Relaxed structures: Pna21 ZnGeN2(010) on Cmce P(010)

3 cells of ZnGeN2(010) on 6 of P(010), with [100] along [10-1]; the film is strained by +4.0% and +0.5% in the plane and −1.2% along its normal. The learned potential PET-MAD placed the film on the substrate, for up to three pairs of terminations. DFT then relaxed up to 6 Å on each side of the interface, with the rest of the substrate held and the rest of the film rigid, and the same atoms of each slab alone.

The interface (36 Ge, 72 N, 120 P and 36 Zn atoms), relaxed in r2SCAN+rVV10:
264
Lattice="3.2871 4.4837 0 -13.1486 8.9673 0 0 0 57.6" pbc="T T F"
P -0.008 0.436 7.133
P -1.651 1.893 7.14
P -6.582 4.92 7.133
P -3.295 4.92 7.133
P -0.008 4.92 7.133
P -8.226 6.376 7.14
P -4.939 6.376 7.14
P -1.651 6.376 7.14
P -9.87 9.404 7.133
P -6.582 9.404 7.133
P -11.513 10.86 7.14
P -8.226 10.86 7.14
P -1.651 2.674 9.23
P 1.636 2.674 9.23
P -3.296 4.137 9.225
P -0.009 4.137 9.225
P -8.225 7.158 9.23
P -4.938 7.158 9.23
P -1.651 7.158 9.23
P -9.87 8.621 9.225
P -6.583 8.621 9.225
P -3.296 8.621 9.225
P -8.225 11.642 9.23
P -9.87 13.105 9.225
P 0 1.855 12.445
P -4.931 4.871 12.445
P -1.644 4.871 12.445
P 1.644 4.871 12.445
P -6.574 6.339 12.445
P -3.287 6.339 12.445
P 0 6.339 12.445
P -11.505 9.354 12.445
P -8.218 9.354 12.445
P -4.931 9.354 12.445
P -9.861 10.822 12.445
P -6.574 10.822 12.445
P -3.287 2.629 14.556
P 0 2.629 14.556
P -4.931 4.097 14.556
P -1.644 4.097 14.556
P 1.644 4.097 14.556
P -9.861 7.112 14.556
P -6.574 7.112 14.556
P -3.287 7.112 14.556
P -11.505 8.58 14.556
P -8.218 8.58 14.556
P -4.931 8.58 14.556
P -9.861 11.596 14.556
P 0 0.387 17.775
P -1.644 1.855 17.775
P -6.574 4.871 17.775
P -3.287 4.871 17.775
P 0 4.871 17.775
P -8.218 6.339 17.775
P -4.931 6.339 17.775
P -1.644 6.339 17.775
P -9.861 9.354 17.775
P -6.574 9.354 17.775
P -11.505 10.822 17.775
P -8.218 10.822 17.775
P -1.644 2.629 19.886
P 1.644 2.629 19.886
P -3.287 4.097 19.886
P 0 4.097 19.886
P -8.218 7.112 19.886
P -4.931 7.112 19.886
P -1.644 7.112 19.886
P -9.861 8.58 19.886
P -6.574 8.58 19.886
P -3.287 8.58 19.886
P -8.218 11.596 19.886
P -9.861 13.064 19.886
P 0 1.855 23.104
P -4.931 4.871 23.104
P -1.644 4.871 23.104
P 1.644 4.871 23.104
P -6.574 6.339 23.104
P -3.287 6.339 23.104
P 0 6.339 23.104
P -11.505 9.354 23.104
P -8.218 9.354 23.104
P -4.931 9.354 23.104
P -9.861 10.822 23.104
P -6.574 10.822 23.104
P -3.287 2.629 25.215
P 0 2.629 25.215
P -4.931 4.097 25.215
P -1.644 4.097 25.215
P 1.644 4.097 25.215
P -9.861 7.112 25.215
P -6.574 7.112 25.215
P -3.287 7.112 25.215
P -11.505 8.58 25.215
P -8.218 8.58 25.215
P -4.931 8.58 25.215
P -9.861 11.596 25.215
P -3.114 4.907 28.345
P 0.088 4.876 28.347
P -4.845 6.287 28.264
P -1.578 6.33 28.286
P -8.175 6.229 28.363
P -6.61 9.335 28.433
P -9.809 9.438 28.407
P 0.01 0.496 28.451
P -1.629 1.946 28.538
P -6.478 4.778 28.486
P -11.493 10.858 28.505
P -8.182 10.91 28.583
P -4.851 6.921 30.392
P -8.24 6.984 30.448
P 0.043 4.162 30.51
P -6.55 8.363 30.465
P -9.735 8.644 30.486
P 1.688 2.692 30.644
P -3.299 8.532 30.626
P -8.178 11.818 30.696
P -1.635 2.714 30.756
P -3.202 4.313 30.908
P -9.91 13.262 31.125
P -1.521 7.252 31.157
N 2.698 4.171 32.822
N -1.925 7.071 32.822
Ge -2.355 5.226 33.038
Zn 0.979 5.307 32.99
Zn -7.794 11.172 33.041
Zn -3.568 8.364 33.1
N -6.149 10.184 33.101
Ge -11.021 11.345 33.082
N -5.223 7.267 33.207
N -9.59 10.288 33.231
N -0.77 4.372 33.267
Ge -6.556 8.495 33.261
N 0.914 2.136 34.46
Zn -3.986 3.072 34.521
N -3.5 5.053 34.49
N -7.876 8.079 34.495
Zn -12.669 9.113 34.544
N -2.191 2.025 34.634
Ge -0.665 3.149 34.598
Zn -8.311 6.138 34.608
Ge -5.061 6.108 34.605
Ge -9.456 9.102 34.597
N -6.571 5.008 34.708
N -10.975 8 34.672
N -0.531 4.234 36.126
Ge 0.982 5.355 36.147
N -4.924 7.226 36.114
N -9.309 10.216 36.118
N 2.583 4.351 36.214
Zn -2.311 5.311 36.167
N -1.81 7.307 36.227
Zn -6.698 8.336 36.194
Ge -3.404 8.329 36.181
Zn -11.06 11.312 36.173
Ge -7.786 11.326 36.16
N -6.199 10.316 36.284
N -2.459 1.964 37.641
Ge -3.998 3.047 37.734
N -6.843 4.949 37.662
N -11.235 7.941 37.654
Ge -12.765 9.029 37.734
N 0.973 1.84 37.83
Zn -0.694 3.056 37.759
N -3.41 4.83 37.83
Ge -8.383 6.043 37.754
Zn -5.086 6.046 37.757
N -7.793 7.819 37.83
Zn -9.471 9.037 37.752
N 2.615 4.082 39.229
N -1.768 7.071 39.229
N -6.151 10.06 39.229
Ge -2.358 5.292 39.319
Zn 0.939 5.312 39.327
Ge -6.74 8.281 39.319
Zn -3.444 8.301 39.327
Ge -11.123 11.27 39.319
Zn -7.827 11.29 39.327
N -0.823 4.195 39.414
N -5.205 7.184 39.414
N -9.588 10.173 39.414
N 0.932 2.087 40.817
N -3.45 5.077 40.817
N -7.833 8.066 40.817
Zn -3.963 3.082 40.902
Ge -0.659 3.102 40.91
Zn -8.345 6.072 40.902
Ge -5.042 6.091 40.91
Zn -12.728 9.061 40.902
Ge -9.424 9.08 40.91
N -2.186 1.995 41.002
N -6.569 4.984 41.002
N -10.952 7.973 41.002
N -0.542 4.239 42.397
N -4.925 7.228 42.397
N -9.308 10.217 42.397
Zn -2.317 5.326 42.497
Ge 0.984 5.345 42.492
Zn -6.7 8.315 42.497
Ge -3.398 8.334 42.492
Zn -11.083 11.304 42.497
Ge -7.781 11.323 42.492
N 2.577 4.33 42.583
N -1.806 7.319 42.583
N -6.189 10.308 42.583
N -2.465 1.954 43.987
N -6.848 4.943 43.987
N -11.231 7.933 43.987
Ge -4 3.051 44.081
Zn -0.704 3.071 44.074
Ge -8.383 6.04 44.081
Zn -5.087 6.06 44.074
Ge -12.766 9.029 44.081
Zn -9.47 9.049 44.074
N 0.973 1.84 44.171
N -3.41 4.83 44.171
N -7.793 7.819 44.171
N 2.615 4.082 45.569
N -1.768 7.071 45.569
N -6.151 10.06 45.569
Ge -2.358 5.292 45.66
Zn 0.939 5.312 45.667
Ge -6.74 8.281 45.66
Zn -3.444 8.301 45.667
Ge -11.123 11.27 45.66
Zn -7.827 11.29 45.667
N -0.823 4.195 45.755
N -5.205 7.184 45.755
N -9.588 10.173 45.755
N 0.94 2.089 47.164
Zn -3.951 3.085 47.192
Ge -0.65 3.105 47.24
N -3.443 5.078 47.164
Zn -8.334 6.074 47.192
Ge -5.033 6.094 47.24
N -7.826 8.067 47.164
Zn -12.716 9.063 47.192
Ge -9.416 9.083 47.24
N -2.179 1.991 47.331
N -6.561 4.98 47.331
N -10.944 7.969 47.331
N -0.54 4.249 48.743
N -4.923 7.239 48.743
N -9.306 10.228 48.743
Ge 0.974 5.349 48.845
Ge -3.409 8.338 48.845
Ge -7.792 11.327 48.845
N 2.555 4.314 48.949
Zn -2.286 5.351 48.915
N -1.828 7.303 48.949
Zn -6.669 8.34 48.915
N -6.211 10.293 48.949
Zn -11.052 11.329 48.915
Ge -3.746 3.247 50.103
Ge -8.129 6.236 50.103
Ge -12.511 9.225 50.103
Zn -0.667 2.887 50.248
Zn -5.05 5.877 50.248
Zn -9.433 8.866 50.248
N -2.446 2.026 50.272
N -6.829 5.016 50.272
N -11.212 8.005 50.272
N 0.951 1.927 50.528
N -3.432 4.916 50.528
N -7.815 7.905 50.528

The strained slab of Pna21 ZnGeN2(010) alone (36 Ge, 72 N and 36 Zn atoms), relaxed in r2SCAN+rVV10:
144
Lattice="3.2871 4.4837 0 -13.1486 8.9673 0 0 0 30.72" pbc="T T F"
N 2.627 4.188 6.534
N -1.756 7.177 6.534
N -6.139 10.166 6.534
N -0.778 4.29 6.8
Zn 1.005 5.155 6.814
N -5.161 7.279 6.8
Zn -3.378 8.144 6.814
N -9.544 10.268 6.8
Zn -7.76 11.133 6.814
Ge -2.084 5.506 6.946
Ge -6.467 8.495 6.946
Ge -10.85 11.484 6.946
N 0.934 2.093 8.123
Zn -3.908 3.128 8.144
N -3.449 5.082 8.123
Zn -8.291 6.117 8.144
N -7.832 8.071 8.123
Zn -12.674 9.106 8.144
Ge -0.646 3.127 8.222
Ge -5.029 6.117 8.222
Ge -9.412 9.106 8.222
N -2.167 2.033 8.326
N -6.55 5.022 8.326
N -10.932 8.011 8.326
N -0.513 4.251 9.74
N -4.896 7.24 9.74
N -9.279 10.229 9.74
Ge 1.012 5.365 9.822
Ge -3.371 8.354 9.822
Ge -7.754 11.343 9.822
N 2.602 4.349 9.897
Zn -2.286 5.343 9.856
N -1.781 7.339 9.897
Zn -6.669 8.332 9.856
N -6.164 10.328 9.897
Zn -11.052 11.321 9.856
N -2.441 1.978 11.312
N -6.824 4.967 11.312
N -11.207 7.956 11.312
Ge -3.981 3.065 11.393
Zn -0.681 3.082 11.399
Ge -8.364 6.054 11.393
Zn -5.064 6.071 11.399
Ge -12.747 9.043 11.393
Zn -9.447 9.06 11.399
N 0.993 1.856 11.488
N -3.39 4.845 11.488
N -7.773 7.835 11.488
N 2.635 4.098 12.887
N -1.748 7.087 12.887
N -6.131 10.076 12.887
Ge -2.338 5.308 12.977
Zn 0.959 5.327 12.984
Ge -6.72 8.297 12.977
Zn -3.424 8.317 12.984
Ge -11.103 11.286 12.977
Zn -7.807 11.306 12.984
N -0.802 4.211 13.072
N -5.185 7.2 13.072
N -9.568 10.189 13.072
N 0.953 2.103 14.475
N -3.43 5.092 14.475
N -7.813 8.082 14.475
Zn -3.942 3.098 14.56
Ge -0.639 3.118 14.568
Zn -8.325 6.087 14.56
Ge -5.021 6.107 14.568
Zn -12.708 9.076 14.56
Ge -9.404 9.096 14.568
N -2.166 2.011 14.66
N -6.549 5 14.66
N -10.931 7.989 14.66
N -0.522 4.255 16.055
Ge 1.005 5.361 16.15
N -4.905 7.244 16.055
Ge -3.378 8.35 16.15
N -9.288 10.233 16.055
Ge -7.761 11.339 16.15
N 2.597 4.346 16.241
Zn -2.297 5.341 16.155
N -1.786 7.335 16.241
Zn -6.68 8.331 16.155
N -6.169 10.324 16.241
Zn -11.063 11.32 16.155
N -2.445 1.97 17.645
N -6.828 4.959 17.645
N -11.21 7.948 17.645
Ge -3.98 3.067 17.739
Zn -0.684 3.087 17.731
Ge -8.363 6.056 17.739
Zn -5.067 6.076 17.731
Ge -12.746 9.045 17.739
Zn -9.45 9.065 17.731
N 0.993 1.856 17.828
N -3.39 4.845 17.828
N -7.773 7.835 17.828
N 2.635 4.098 19.227
N -1.748 7.087 19.227
N -6.131 10.076 19.227
Ge -2.338 5.308 19.318
Zn 0.959 5.327 19.325
Ge -6.72 8.297 19.318
Zn -3.424 8.317 19.325
Ge -11.103 11.286 19.318
Zn -7.807 11.306 19.325
N -0.802 4.211 19.412
N -5.185 7.2 19.412
N -9.568 10.189 19.412
N 0.96 2.105 20.822
Zn -3.931 3.1 20.85
N -3.423 5.094 20.822
Zn -8.313 6.09 20.85
N -7.806 8.083 20.822
Zn -12.696 9.079 20.85
Ge -0.63 3.12 20.898
Ge -5.013 6.11 20.898
Ge -9.396 9.099 20.898
N -2.158 2.007 20.989
N -6.541 4.996 20.989
N -10.924 7.985 20.989
N -0.52 4.265 22.401
N -4.903 7.254 22.401
N -9.286 10.243 22.401
Ge 0.994 5.365 22.503
Ge -3.389 8.354 22.503
Ge -7.772 11.343 22.503
N 2.575 4.33 22.607
Zn -2.266 5.367 22.573
N -1.808 7.319 22.607
Zn -6.649 8.356 22.573
N -6.191 10.308 22.607
Zn -11.032 11.345 22.573
Ge -3.726 3.263 23.761
Ge -8.108 6.252 23.761
Ge -12.491 9.241 23.761
N -2.426 2.042 23.93
Zn -0.647 2.903 23.906
N -6.809 5.031 23.93
Zn -5.03 5.892 23.906
N -11.192 8.021 23.93
Zn -9.413 8.882 23.906
N 0.971 1.942 24.186
N -3.412 4.932 24.186
N -7.795 7.921 24.186

The interface (36 Ge, 72 N, 120 P and 36 Zn atoms), relaxed in r2SCAN+rVV10:
264
Lattice="3.2871 4.4837 0 -13.1486 8.9673 0 0 0 57.6" pbc="T T F"
P -0.008 0.436 7.171
P -1.651 1.893 7.177
P -6.582 4.92 7.171
P -3.295 4.92 7.171
P -0.008 4.92 7.171
P -8.226 6.376 7.177
P -4.939 6.376 7.177
P -1.651 6.376 7.177
P -9.87 9.404 7.171
P -6.582 9.404 7.171
P -11.513 10.86 7.177
P -8.226 10.86 7.177
P -1.651 2.674 9.267
P 1.636 2.674 9.267
P -3.296 4.137 9.262
P -0.009 4.137 9.262
P -8.225 7.158 9.267
P -4.938 7.158 9.267
P -1.651 7.158 9.267
P -9.87 8.621 9.262
P -6.583 8.621 9.262
P -3.296 8.621 9.262
P -8.225 11.642 9.267
P -9.87 13.105 9.262
P 0 1.855 12.483
P -4.931 4.871 12.483
P -1.644 4.871 12.483
P 1.644 4.871 12.483
P -6.574 6.339 12.483
P -3.287 6.339 12.483
P 0 6.339 12.483
P -11.505 9.354 12.483
P -8.218 9.354 12.483
P -4.931 9.354 12.483
P -9.861 10.822 12.483
P -6.574 10.822 12.483
P -3.287 2.629 14.594
P 0 2.629 14.594
P -4.931 4.097 14.594
P -1.644 4.097 14.594
P 1.644 4.097 14.594
P -9.861 7.112 14.594
P -6.574 7.112 14.594
P -3.287 7.112 14.594
P -11.505 8.58 14.594
P -8.218 8.58 14.594
P -4.931 8.58 14.594
P -9.861 11.596 14.594
P 0 0.387 17.812
P -1.644 1.855 17.812
P -6.574 4.871 17.812
P -3.287 4.871 17.812
P 0 4.871 17.812
P -8.218 6.339 17.812
P -4.931 6.339 17.812
P -1.644 6.339 17.812
P -9.861 9.354 17.812
P -6.574 9.354 17.812
P -11.505 10.822 17.812
P -8.218 10.822 17.812
P -1.644 2.629 19.923
P 1.644 2.629 19.923
P -3.287 4.097 19.923
P 0 4.097 19.923
P -8.218 7.112 19.923
P -4.931 7.112 19.923
P -1.644 7.112 19.923
P -9.861 8.58 19.923
P -6.574 8.58 19.923
P -3.287 8.58 19.923
P -8.218 11.596 19.923
P -9.861 13.064 19.923
P 0 1.855 23.142
P -4.931 4.871 23.142
P -1.644 4.871 23.142
P 1.644 4.871 23.142
P -6.574 6.339 23.142
P -3.287 6.339 23.142
P 0 6.339 23.142
P -11.505 9.354 23.142
P -8.218 9.354 23.142
P -4.931 9.354 23.142
P -9.861 10.822 23.142
P -6.574 10.822 23.142
P -3.287 2.629 25.253
P 0 2.629 25.253
P -4.931 4.097 25.253
P -1.644 4.097 25.253
P 1.644 4.097 25.253
P -9.861 7.112 25.253
P -6.574 7.112 25.253
P -3.287 7.112 25.253
P -11.505 8.58 25.253
P -8.218 8.58 25.253
P -4.931 8.58 25.253
P -9.861 11.596 25.253
P -6.525 9.358 28.311
P -11.432 10.691 28.316
P -8.189 10.783 28.335
P -1.642 1.786 28.387
P -0.058 4.872 28.434
P -6.537 5.013 28.422
P -3.26 4.994 28.434
P 0.016 0.308 28.483
P -8.206 6.396 28.48
P -4.911 6.468 28.474
P -9.73 9.281 28.53
P -1.621 6.439 28.622
P 1.627 2.403 30.42
P -1.697 2.538 30.482
P 0.001 3.907 30.461
P -3.175 4.229 30.528
P -6.578 8.658 30.453
P -4.904 7.25 30.593
P -9.906 12.942 30.598
P -8.195 7.084 30.696
P -1.674 7.464 30.744
P -9.752 8.665 30.814
P -3.432 8.915 31.085
P -8.125 11.681 31.163
N -4.012 8.876 32.731
Ge -5.659 9.916 32.85
N -8.522 11.777 32.842
N 0.323 5.877 33.013
Zn -8.915 9.716 32.987
Zn -0.033 4.011 33.138
Ge -1.226 6.707 33.095
Zn -4.462 6.877 33.059
Ge -10.087 12.812 33.074
N 1.557 2.839 33.157
N -2.829 5.845 33.197
N -7.153 8.85 33.157
N -0.047 0.573 34.43
N -4.468 3.579 34.403
N -8.774 6.54 34.385
Zn -1.827 1.673 34.538
Zn -6.193 4.636 34.473
Ge -2.92 4.633 34.546
Zn -10.56 7.559 34.493
Ge -7.257 7.651 34.53
Ge -11.664 10.613 34.548
N -1.325 3.619 34.647
N -5.694 6.613 34.611
N -10.099 9.559 34.612
N 1.308 2.721 36.06
Ge -0.227 3.834 36.142
N -3.078 5.705 36.078
Ge -4.594 6.809 36.124
Zn -1.329 6.827 36.098
N -7.451 8.704 36.061
Ge -8.985 9.786 36.115
Zn -5.695 9.82 36.08
Zn -10.096 12.79 36.127
N 0.356 5.609 36.228
N -4.019 8.601 36.166
N -8.406 11.576 36.168
N -1.286 3.357 37.614
N -5.675 6.352 37.593
N -10.057 9.334 37.59
Ge -1.875 1.584 37.693
Ge -6.256 4.57 37.674
Zn -2.963 4.573 37.715
Ge -10.64 7.553 37.677
Zn -7.343 7.565 37.707
Zn -11.73 10.552 37.712
N -0.34 0.485 37.775
N -4.723 3.474 37.775
N -9.106 6.463 37.775
N 0.319 5.85 39.178
N -4.064 8.839 39.178
N -8.447 11.828 39.178
Zn -0.193 3.856 39.263
Zn -4.576 6.845 39.263
Ge -1.272 6.864 39.271
Zn -8.959 9.834 39.263
Ge -5.655 9.853 39.271
Ge -10.038 12.843 39.271
N 1.584 2.769 39.363
N -2.799 5.758 39.363
N -7.182 8.747 39.363
N -0.06 0.528 40.758
N -4.442 3.518 40.758
N -8.825 6.507 40.758
Zn -1.835 1.615 40.858
N -1.324 3.609 40.944
Zn -6.218 4.604 40.858
Ge -2.916 4.624 40.853
N -5.707 6.598 40.944
Zn -10.6 7.593 40.858
Ge -7.299 7.613 40.853
N -10.09 9.587 40.944
Ge -11.682 10.602 40.853
N 1.305 2.728 42.348
N -3.078 5.717 42.348
N -7.461 8.706 42.348
Ge -0.231 3.824 42.442
Ge -4.614 6.813 42.442
Zn -1.318 6.833 42.435
Ge -8.997 9.802 42.442
Zn -5.701 9.822 42.435
Zn -10.084 12.811 42.435
N 0.359 5.603 42.532
N -4.023 8.592 42.532
N -8.406 11.581 42.532
N -1.286 3.361 43.93
N -5.668 6.35 43.93
N -10.051 9.339 43.93
Ge -1.875 1.582 44.021
Ge -6.258 4.571 44.021
Zn -2.962 4.59 44.028
Ge -10.641 7.56 44.021
Zn -7.345 7.58 44.028
Zn -11.727 10.569 44.028
N -0.34 0.485 44.116
N -4.723 3.474 44.116
N -9.106 6.463 44.116
N 0.319 5.85 45.519
N -4.064 8.839 45.519
N -8.447 11.828 45.519
Zn -0.193 3.856 45.604
Zn -4.576 6.845 45.604
Ge -1.272 6.864 45.611
Zn -8.959 9.834 45.604
Ge -5.655 9.853 45.611
Ge -10.038 12.843 45.611
N 1.584 2.769 45.703
N -2.799 5.758 45.703
N -7.182 8.747 45.703
N -0.061 0.512 47.109
N -4.444 3.501 47.109
N -8.827 6.49 47.109
Zn -1.814 1.623 47.15
Zn -6.197 4.613 47.15
Ge -2.917 4.617 47.177
Zn -10.58 7.602 47.15
Ge -7.3 7.606 47.177
Ge -11.683 10.595 47.177
N -1.313 3.616 47.279
N -5.696 6.605 47.279
N -10.079 9.594 47.279
N 1.297 2.709 48.697
N -3.086 5.698 48.697
N -7.469 8.687 48.697
Ge -0.224 3.818 48.803
Ge -4.606 6.807 48.803
Zn -1.344 6.768 48.85
Ge -8.989 9.796 48.803
Zn -5.727 9.758 48.85
Zn -10.11 12.747 48.85
N 0.328 5.596 48.914
N -4.055 8.585 48.914
N -8.438 11.575 48.914
Ge -1.598 1.586 50.064
Ge -5.981 4.575 50.064
Ge -10.364 7.564 50.064
N -1.342 3.366 50.224
Zn -3.03 4.292 50.157
N -5.725 6.356 50.224
Zn -7.413 7.281 50.157
N -10.108 9.345 50.224
Zn -11.796 10.27 50.157
N -0.338 0.456 50.453
N -4.721 3.445 50.453
N -9.104 6.434 50.453

The strained slab of Pna21 ZnGeN2(010) alone (36 Ge, 72 N and 36 Zn atoms), relaxed in r2SCAN+rVV10:
144
Lattice="3.2871 4.4837 0 -13.1486 8.9673 0 0 0 30.72" pbc="T T F"
N 0.331 5.846 6.558
N -4.052 8.835 6.558
N -8.435 11.824 6.558
N 1.593 2.8 6.797
Zn 0.062 3.975 6.848
N -2.79 5.789 6.797
Zn -4.321 6.964 6.848
N -7.173 8.778 6.797
Zn -8.703 9.953 6.848
Ge -1.184 6.615 6.938
Ge -5.567 9.604 6.938
Ge -9.95 12.593 6.938
N -0.061 0.563 8.117
Zn -1.795 1.646 8.144
N -4.444 3.552 8.117
Zn -6.178 4.636 8.144
N -8.827 6.542 8.117
Zn -10.561 7.625 8.144
Ge -2.897 4.61 8.219
Ge -7.279 7.599 8.219
Ge -11.662 10.588 8.219
N -1.305 3.603 8.327
N -5.688 6.592 8.327
N -10.071 9.581 8.327
N 1.311 2.706 9.744
N -3.072 5.696 9.744
N -7.454 8.685 9.744
Ge -0.217 3.814 9.838
Ge -4.6 6.803 9.838
Zn -1.321 6.805 9.848
Ge -8.982 9.792 9.838
Zn -5.704 9.794 9.848
Zn -10.087 12.784 9.848
N 0.366 5.599 9.905
N -4.017 8.588 9.904
N -8.4 11.577 9.905
N -1.282 3.352 11.316
N -5.665 6.341 11.316
N -10.048 9.33 11.316
Ge -1.873 1.575 11.389
Ge -6.255 4.564 11.389
Zn -2.955 4.574 11.41
Ge -10.638 7.553 11.389
Zn -7.338 7.563 11.41
Zn -11.721 10.552 11.41
N -0.334 0.482 11.489
N -4.717 3.471 11.489
N -9.1 6.46 11.489
N 0.325 5.847 12.893
N -4.058 8.836 12.893
N -8.441 11.825 12.893
Zn -0.187 3.853 12.978
Zn -4.57 6.842 12.978
Ge -1.266 6.861 12.985
Zn -8.953 9.831 12.978
Ge -5.649 9.851 12.985
Ge -10.032 12.84 12.985
N 1.589 2.766 13.077
N -2.793 5.755 13.077
N -7.176 8.744 13.077
N -0.054 0.525 14.473
N -4.437 3.515 14.473
N -8.819 6.504 14.473
Zn -1.829 1.612 14.572
Zn -6.212 4.601 14.572
Ge -2.91 4.621 14.567
Zn -10.595 7.591 14.572
Ge -7.293 7.61 14.567
Ge -11.676 10.599 14.567
N -1.318 3.606 14.659
N -5.701 6.595 14.659
N -10.084 9.584 14.659
N 1.31 2.725 16.062
N -3.072 5.714 16.062
Zn -1.312 6.83 16.149
N -7.455 8.703 16.062
Zn -5.695 9.819 16.149
Zn -10.078 12.808 16.149
Ge -0.225 3.821 16.156
N 0.365 5.6 16.246
Ge -4.608 6.81 16.156
N -4.018 8.589 16.246
Ge -8.991 9.799 16.156
N -8.4 11.578 16.246
N -1.28 3.358 17.645
N -5.662 6.347 17.645
N -10.045 9.336 17.645
Ge -1.869 1.579 17.735
Ge -6.252 4.568 17.735
Zn -2.956 4.588 17.742
Ge -10.635 7.557 17.735
Zn -7.339 7.577 17.742
Zn -11.722 10.566 17.742
N -0.334 0.482 17.83
N -4.717 3.471 17.83
N -9.1 6.46 17.83
N 0.325 5.847 19.233
N -4.058 8.836 19.233
N -8.441 11.825 19.233
Zn -0.187 3.853 19.318
Zn -4.57 6.842 19.318
Ge -1.266 6.861 19.326
Zn -8.953 9.831 19.318
Ge -5.649 9.851 19.326
Ge -10.032 12.84 19.326
N 1.589 2.766 19.418
N -2.793 5.755 19.418
N -7.176 8.744 19.418
N -0.055 0.509 20.823
N -4.438 3.498 20.823
N -8.821 6.487 20.823
Zn -1.808 1.621 20.865
Zn -6.191 4.61 20.865
Ge -2.911 4.614 20.892
Zn -10.574 7.599 20.865
Ge -7.294 7.603 20.892
Ge -11.677 10.592 20.892
N -1.307 3.613 20.993
N -5.69 6.602 20.993
N -10.073 9.591 20.993
N 1.303 2.706 22.412
N -3.08 5.695 22.412
N -7.463 8.684 22.412
Ge -0.218 3.815 22.517
Ge -4.601 6.804 22.517
Ge -8.983 9.793 22.517
N 0.334 5.593 22.628
Zn -1.338 6.766 22.564
N -4.049 8.582 22.628
Zn -5.721 9.755 22.564
N -8.432 11.572 22.628
Zn -10.104 12.744 22.564
Ge -1.593 1.583 23.779
Ge -5.975 4.572 23.779
Ge -10.358 7.561 23.779
N -1.336 3.364 23.938
Zn -3.024 4.289 23.872
N -5.719 6.353 23.938
Zn -7.407 7.278 23.872
N -10.102 9.342 23.938
Zn -11.79 10.267 23.872
N -0.332 0.453 24.167
N -4.715 3.442 24.167
N -9.098 6.431 24.167
